Relaxed structures: AgSn on amorphous HfO2

The learned potential PET-MAD made the oxide and the electrode by melting and quenching. DFT then relaxed the atoms toward forces of 0.1 eV/Å.

A periodic stack of oxide and electrode (Ag28Hf42O84Sn27), relaxed in r2SCAN:
181
Lattice="10.5 0 0 0 10.5 0 0 0 27.3187" pbc="T T T"
O 9.805 0.667 0.117
Hf 2.936 2.387 0.201
O 1.696 6.35 0.391
O 8.674 3.888 0.452
Hf 5.989 7.481 0.521
Hf 5.5 0.317 0.562
Hf 6.711 3.328 0.6
O 4.38 9.087 0.831
O 1.502 8.954 0.889
O 4.183 6.681 0.999
O 7.011 9.306 1.014
O 9.825 5.977 1.201
O 4.854 2.28 1.282
O 9.587 8.747 1.335
O 2.286 0.993 1.568
Hf 0.102 4.109 1.585
Hf 0.267 0.006 1.732
O 2.163 3.575 1.894
O 7.367 6.764 1.883
Hf 3.775 4.973 2.033
Hf 0.571 7.366 2.018
O 5.733 4.529 2.154
O 10.48 2.172 2.307
O 7.315 2.656 2.515
O 5.506 0.302 2.607
O 8.915 0.129 2.815
Hf 7.997 8.683 2.797
O 0.949 5.529 3.106
O 2.4 8.018 3.123
Hf 4.056 9.402 3.151
Hf 2.127 2.007 3.407
Hf 7.306 5.141 3.416
O 5.672 8.311 3.406
Hf 5.568 2.185 3.488
O 9.15 4.17 3.591
O 9.653 7.712 3.635
O 1.07 0.134 3.734
Hf 8.893 1.934 3.699
O 3.795 3.304 3.713
O 3.797 5.864 3.776
O 3.724 0.807 4.225
O 0.926 2.863 4.721
O 6.102 4.128 4.668
O 7.364 6.646 4.662
O 7.067 1.485 4.761
O 7.727 9.142 4.771
Hf 0.431 4.759 4.894
Hf 2.708 7.197 4.987
O 3.849 8.865 5.172
Hf 4.241 4.504 5.421
O 9.499 1.089 5.451
Hf 5.896 8.006 5.53
O 0.969 8.13 5.585
O 2.213 5.264 5.707
Hf 9.083 7.567 5.707
Hf 0.589 10.146 5.653
O 4.614 6.484 6.044
O 9.748 5.763 6.078
Hf 7.799 0.12 6.152
O 5.778 10.053 6.246
Hf 4.038 0.652 6.306
O 4.291 2.592 6.254
O 2.09 0.381 6.642
O 9.465 9.398 6.667
O 7.359 7.804 6.98
Sn 7.063 1.296 8.887
Ag 2.187 1.466 8.939
Sn 7.274 8.17 9.205
Sn 6.442 4.173 9.299
Sn 4.501 10.144 9.444
Sn 4.646 6.875 9.668
Sn 0.284 3.363 9.872
Sn 3.818 3.318 10.108
Ag 2.109 5.424 10.331
Sn 1.302 9.899 10.553
Sn 8.96 10.407 10.586
Sn 8.556 5.676 10.694
Ag 8.359 2.757 11.25
Ag 5.955 1.161 11.453
Sn 0.581 7.297 11.601
Ag 3.226 1.007 11.837
Ag 5.718 3.957 12.103
Ag 4.812 9.086 12.06
Ag 6.337 6.658 12.203
Sn 0.49 1.741 12.458
Sn 3.494 6.612 12.498
Ag 0.025 4.506 12.557
Ag 2.706 3.75 12.804
Sn 7.583 9.124 12.773
Ag 7.956 4.605 13.734
Sn 7.41 1.639 13.8
Ag 4.633 2.3 14.159
Sn 9.269 7.064 14.167
Ag 1.487 7.757 14.434
Sn 3.531 10.188 14.402
Ag 5.083 5.261 14.504
Ag 0.523 10.443 14.597
Ag 5.794 8.434 14.975
Ag 9.706 2.675 15.138
Ag 1.101 4.961 15.2
Ag 2.046 2.256 15.251
Ag 8.297 9.995 15.354
Ag 6.614 3.344 15.907
Sn 3.567 6.968 16.107
Ag 5.757 0.616 16.18
Ag 8.971 5.188 16.578
Ag 2.18 9.418 16.784
Sn 3.853 3.875 16.885
Sn 10.053 8.448 16.907
Ag 10.44 0.674 17.196
Ag 7.494 7.62 17.257
Sn 0.7 3.296 17.733
Ag 8.55 2.586 17.844
Sn 5.007 8.833 17.959
Sn 3.318 1.112 18.07
Sn 0.956 6.2 18.105
Ag 7.781 10.355 18.069
Sn 6.671 5.063 18.207
Sn 6.015 2.126 18.706
Sn 3.953 6.154 18.931
O 2.851 1.389 20.285
O 7.387 5.137 20.349
O 10.456 6.675 20.289
O 7.731 8.518 20.76
Hf 1.427 2.694 20.93
Hf 8.482 6.754 20.905
O 5.568 0.025 21.183
O 1.885 4.592 21.262
O 10.153 2.341 21.526
Hf 4.224 1.262 21.81
O 4.767 3.386 21.816
Hf 1.087 6.416 21.981
Hf 6.47 4.544 22.071
Hf 7.035 9.673 22.215
O 9.11 10.33 22.311
O 7.083 6.407 22.514
O 3.124 6.499 22.536
O 9.616 6.477 22.626
O 2.446 2.425 22.7
O 8.048 3.684 22.854
Hf 3.265 4.394 22.928
O 3.169 10.144 22.85
O 1.212 8.22 23.043
O 7.078 1.129 23.139
Hf 9.062 1.725 23.061
O 5.402 8.478 23.296
Hf 3.35 8.232 23.63
O 5.178 5.117 23.696
O 1.057 5.167 23.707
O 8.056 8.67 23.838
Hf 10.122 9.278 23.768
O 4.67 1.461 23.893
Hf 9.376 4.965 23.965
O 0.428 0.637 24.139
Hf 6.729 7.326 24.391
O 9.907 3.098 24.479
Hf 2.966 0.693 24.628
O 3.124 4.097 24.914
O 7.747 5.579 24.97
Hf 6.366 1.332 25.088
O 8.544 0.94 25.178
O 2.662 6.876 25.339
O 3.061 9.332 25.39
Hf 4.972 4.921 25.708
O 9.933 9.003 25.68
O 6.096 3.249 25.831
Hf 1.612 5.248 25.843
O 10.117 5.663 25.772
O 5.224 7.054 25.84
Hf 10.398 1.78 25.875
O 6.361 9.983 25.899
O 1.834 1.422 26.114
O 4.275 1.155 26.387
O 7.683 7.69 26.483
Hf 8.378 9.759 26.666
O 0.864 3.513 27.015
Hf 8.499 5.867 26.997
Hf 2.884 7.979 27.125
O 3.686 4.326 27.247
O 6.464 5.343 27.215
O 7.089 1.407 27.294

A periodic stack of oxide and electrode (Ag28Hf42O84Sn27), relaxed in r2SCAN:
181
Lattice="10.5 0 0 0 10.5 0 0 0 27.2226" pbc="T T T"
O 4.597 9.31 0.03
O 5.225 3.566 0.094
Hf 0.998 0.425 0.336
O 0.395 9.016 0.435
Hf 4.566 5.55 0.612
O 9.15 0.519 0.656
O 2.801 7.381 0.685
O 7.16 9.092 0.748
Hf 7.694 3.668 0.826
O 6.776 5.413 0.765
O 9.067 7.272 0.797
Hf 3.681 2.667 1.203
O 5.359 1.15 1.296
Hf 0.759 7.227 1.292
O 1.749 3.359 1.731
O 5.17 7.173 1.738
Hf 7.219 7.243 1.703
O 9.618 3.37 1.783
O 2.412 10.035 1.753
Hf 4.011 8.863 1.979
O 4.115 4.502 2.248
O 0.602 0.954 2.308
Hf 9.137 1.313 2.586
O 7.367 2.638 2.577
O 0.31 5.808 2.651
O 0.177 8.307 3.096
O 3.965 2.147 3.156
O 7.627 0.202 3.287
Hf 5.855 1.325 3.302
Hf 0.596 3.894 3.412
O 7.446 5.58 3.376
O 7.158 8.113 3.433
Hf 1.266 9.945 3.529
O 4.831 9.942 3.482
O 2.82 8.192 3.583
O 9.566 2.534 4.242
Hf 3.816 3.958 4.231
O 2.178 5.161 4.28
O 9.947 0.047 4.446
Hf 10.107 6.821 4.47
O 1.907 2.763 4.571
O 5.882 3.111 4.585
Hf 7.936 3.944 4.578
O 9.782 4.875 4.805
O 4.657 5.887 4.796
Hf 6.552 6.68 4.907
Hf 7.76 9.496 4.976
O 2.456 0.05 5.077
Hf 2.866 6.931 5.087
O 6.138 0.601 5.327
O 8.579 7.641 5.385
Hf 4.429 9.744 5.551
O 6.106 8.534 5.731
O 0.99 7.228 5.754
Hf 9.511 1.389 6.031
O 7.199 5.178 5.991
Hf 2.429 1.762 6.184
O 7.853 2.561 6.212
O 3.935 3.217 6.216
O 3.597 8.188 6.404
Hf 5.751 2.241 6.499
O 8.529 10.317 6.659
O 4.206 0.786 6.886
O 0.66 1.78 6.999
Ag 1.007 7.679 8.106
Ag 7.344 5.408 8.25
Ag 9.273 9.518 8.889
Sn 6.376 8.028 9.101
Ag 4.119 0.686 9.392
Sn 6.207 2.993 9.425
Sn 9.763 4.735 9.435
Ag 3.555 8.149 9.441
Sn 1.467 10.084 9.433
Ag 6.883 0.295 9.556
Sn 2.046 5.645 9.787
Ag 8.979 2.122 10.055
Ag 3.443 3.254 10.071
Ag 4.789 5.713 10.31
Ag 10.172 7.328 10.625
Sn 7.423 6.141 11.101
Ag 0.851 3.119 11.169
Ag 7.904 8.937 11.37
Ag 10.25 0.074 11.539
Sn 4.726 9.379 11.746
Sn 2.621 1.035 11.973
Ag 1.866 8.511 11.988
Ag 6.113 3.749 12.061
Sn 7.369 1.117 12.298
Ag 9.073 4.35 12.318
Ag 1.111 5.743 12.457
Ag 3.152 3.832 12.719
Sn 3.751 6.64 12.996
Sn 9.725 8.354 13.422
Sn 9.959 2.098 13.559
Sn 6.645 7.74 13.858
Ag 1.105 10.288 14.23
Ag 5.611 10.452 14.268
Ag 7.23 4.889 14.418
Sn 4.905 2.878 14.568
Sn 10.063 5.819 14.733
Ag 2.255 4.902 15.114
Ag 7.579 1.826 15.185
Ag 2.16 2.129 15.187
Sn 3.358 8.888 15.233
Ag 4.75 6.2 15.601
Sn 8.189 9.548 16.303
Ag 10.192 1.231 16.372
Ag 9.082 3.872 16.416
Ag 0.31 8.636 16.409
Sn 5.647 0.432 17.102
Sn 6.337 4.119 17.113
Sn 2.144 6.701 17.207
Sn 6.615 7.253 17.341
Sn 1.992 0.166 17.521
Sn 3.736 2.73 17.552
Sn 1.061 3.793 17.676
Sn 9.545 6.438 17.736
Sn 8.034 1.822 18.188
Sn 4.145 8.557 18.212
O 3.557 4.947 20.409
O 1.04 6.833 20.514
O 1.431 10.361 20.533
O 4.105 1.591 20.743
Hf 1.703 4.973 20.79
O 9.059 8.343 20.986
O 1.281 2.958 21.285
Hf 0.682 8.649 21.295
O 7.718 1.052 21.484
O 4.773 7.429 21.457
Hf 2.365 1.244 21.576
Hf 5.055 5.446 21.607
O 6.132 3.567 21.657
Hf 5.783 1.469 21.923
O 9.492 4.548 22.041
O 5.994 9.897 22.115
Hf 8.147 9.706 22.177
O 6.99 5.811 22.343
Hf 8.977 6.616 22.339
Hf 4.309 8.933 22.602
O 2.221 8.97 22.669
O 1.855 4.964 22.815
O 10.062 9.887 22.897
Hf 7.667 3.877 23.046
O 0.151 7.412 22.969
O 3.883 0.602 23.067
Hf 0.469 3.437 23.226
O 7.671 8.027 23.291
O 4.447 5.59 23.439
O 1.557 1.707 23.543
O 6.563 2.163 23.729
O 9.198 2.664 24.008
O 8.745 5.663 24.154
Hf 6.347 6.701 24.345
Hf 0.71 8.874 24.341
O 4.898 8.304 24.376
O 3.767 3.187 24.713
O 6.585 4.585 24.697
Hf 2.837 5.19 24.742
Hf 3.053 1.216 24.883
O 2.115 7.119 24.957
O 1.062 4.128 25.055
Hf 5.64 2.944 25.364
O 2.388 9.782 25.41
O 9.864 7.89 25.459
O 4.978 0.977 25.583
O 10.333 10.408 25.621
Hf 9.034 1.528 25.683
O 7.748 10.351 25.65
O 4.568 6.297 25.905
O 7.326 7.173 25.995
Hf 3.52 8.11 25.989
Hf 9.062 6.114 26.055
O 0.198 2.122 26.648
O 9.044 4.158 26.632
O 7.272 2.169 26.662
Hf 8.944 9.119 26.842
O 2.841 4.577 26.93
Hf 6.148 0.107 26.985
O 2.681 1.558 26.982
O 0.429 5.915 27.045
Hf 0.815 3.95 27.198

A periodic stack of oxide and electrode (Ag28Hf42O84Sn27), relaxed in r2SCAN:
181
Lattice="10.5 0 0 0 10.5 0 0 0 26.8534" pbc="T T T"
Hf 8.055 4.423 0.048
Hf 5.366 1.577 0.051
Hf 8.547 8.795 0.176
Hf 5.444 6.504 0.304
O 1.706 0 0.488
O 4.249 0 0.699
O 6.742 8.264 0.81
O 1.167 4.945 0.949
O 9.619 7.233 0.961
O 1.635 7.735 0.994
O 6.808 0.67 1.259
O 5.031 2.948 1.395
O 3.788 5.445 1.491
O 6.856 5.351 1.488
O 4.251 8.015 1.46
O 9.257 4.333 1.619
O 10.268 1.809 1.694
O 2.47 2.762 1.651
O 9.398 9.666 1.768
Hf 5.591 9.608 2.231
Hf 2.566 0.68 2.286
Hf 0.57 3.641 2.367
Hf 8.406 1.065 2.552
Hf 0.094 7.994 2.624
Hf 4.038 3.745 2.86
O 1.51 9.609 3.028
O 7.534 2.78 3.112
Hf 3.529 6.914 3.053
O 4.242 0.247 3.163
Hf 7.997 4.787 3.224
O 9.226 6.561 3.449
O 1.536 6.725 3.478
O 7.202 10.101 3.522
O 4.835 5.405 3.747
O 2.128 4.169 3.793
O 4.971 8.31 3.813
O 1.79 1.521 3.987
O 9.777 3.785 4.078
O 9.371 0.88 4.438
O 4.447 2.669 4.532
O 10.053 8.747 4.553
Hf 0.91 10.273 4.889
O 7.332 5.678 4.974
O 3.349 6.939 5.191
Hf 1.686 5.649 5.324
Hf 8.939 7.071 5.399
Hf 7.734 10.301 5.428
Hf 2.431 2.686 5.644
Hf 4.378 8.786 5.687
O 2.543 9.588 5.707
Hf 9.685 2.63 5.761
Hf 5.16 5.542 5.776
O 5.728 10.394 5.877
Hf 5.553 2.056 6.087
O 0.856 3.847 6.12
O 3.293 4.594 6.141
O 7.699 1.713 6.192
O 0.12 6.493 6.165
O 0.69 1.363 6.262
O 8.093 8.626 6.338
O 5.921 3.895 6.637
O 5.439 7.323 6.618
O 3.744 1.817 6.931
Sn 8.887 4.591 8.214
Ag 7.322 7.04 8.293
Sn 2.856 8.859 8.746
Ag 4.46 6.56 8.97
Sn 3.631 1.227 9.143
Sn 6.069 4.307 9.133
Sn 6.021 9.396 9.416
Ag 0.218 9.116 9.513
Ag 0.806 1.331 9.624
Ag 1.546 6.52 9.587
Ag 6.314 1.628 9.944
Ag 9.325 6.662 10.137
Sn 0.419 4.028 10.424
Sn 8.725 0.176 10.542
Ag 3.297 4.82 10.942
Ag 8.123 4.098 11.18
Ag 3.537 7.661 11.407
Ag 2.163 10.108 11.493
Ag 7.544 8.337 11.588
Sn 5.977 6.037 11.657
Ag 2.247 2.371 11.896
Sn 5.031 2.873 12.108
Ag 10.306 8.441 12.218
Sn 5.139 10.096 12.182
Ag 1.142 5.902 12.515
Ag 7.596 1.667 12.658
Ag 8.791 6.176 13.074
Sn 0.093 0.731 13.202
Ag 10.071 3.537 13.163
Ag 3.904 5.933 13.677
Ag 6.789 4.337 13.835
Sn 2.224 8.424 13.767
Ag 6.121 7.694 14.025
Ag 3.193 0.708 14.052
Sn 8.441 9.371 14.208
Ag 5.997 0.087 14.812
Ag 0.109 7.126 15.017
Sn 4.453 3.314 15.134
Sn 1.729 4.593 15.075
Sn 8.061 2.294 15.4
Sn 8.415 5.492 15.864
Sn 0.634 1.986 15.979
Ag 5.483 5.809 16.079
Ag 1.453 9.811 16.097
Ag 2.803 7.243 16.256
Sn 5.123 8.563 16.644
Sn 3.814 0.964 16.81
Sn 9.353 8.778 16.978
Sn 6.861 0.658 17.588
Sn 0.488 6.168 17.739
Sn 3.329 4.917 17.753
Sn 6.216 3.631 17.905
Sn 9.337 3.598 18.029
Sn 7.196 6.987 18.063
Ag 9.772 0.749 18.15
O 1.202 0.426 19.593
O 0.148 7.345 19.904
O 4.678 0.174 20.415
Hf 0.7 9.146 20.537
O 2.769 9.078 20.574
Hf 2.788 0.835 20.712
O 3.865 2.691 20.767
O 7.146 1.878 20.899
O 8.798 5.164 20.897
O 6.678 8.361 20.873
O 6.166 4.43 20.954
Hf 7.002 6.274 21.01
O 4.808 6.636 21.016
O 9.711 2.498 21.14
Hf 3.899 4.74 21.23
Hf 4.629 8.698 21.214
O 1.943 5.247 21.271
O 9.488 9.959 21.293
Hf 0.179 6.112 21.527
Hf 5.446 1.586 21.76
Hf 8.006 3.449 21.756
O 1.392 0.059 22.157
O 8.587 7.325 22.289
Hf 7.854 9.232 22.283
O 0.875 7.92 22.375
Hf 10.163 1.225 22.472
O 5.919 10.124 22.573
O 3.598 1.167 22.775
O 4.235 4.453 23.126
O 3.841 8.552 23.071
O 7.13 5.214 23.225
O 1.127 2.591 23.344
O 8.528 0.345 23.426
O 6.383 2.564 23.415
O 10.092 5.454 23.395
O 8.991 2.856 23.556
Hf 1.912 9.059 23.657
O 7.061 8.288 24.109
Hf 8.41 6.566 24.231
Hf 2.575 1.549 24.423
Hf 5.697 4.309 24.407
Hf 5.302 9.313 24.432
Hf 0.113 3.851 24.622
O 0.876 0.275 24.686
Hf 7.878 1.59 24.852
O 3.351 10.141 25.012
O 6.17 0.442 25.311
O 1.766 7.976 25.325
O 1.64 5.126 25.359
O 9.504 7.854 25.407
O 3.936 2.527 25.632
O 6.94 5.851 25.735
O 9.452 5.292 25.767
O 4.673 7.966 25.832
O 4.5 5.103 25.947
O 1.385 2.624 25.951
O 9.32 2.705 25.998
O 6.735 3.067 25.995
O 8.878 0.173 26.143
Hf 0.564 6.647 26.441
Hf 0.15 1.058 26.599
Hf 2.808 4.142 26.717
Hf 2.988 8.902 26.78
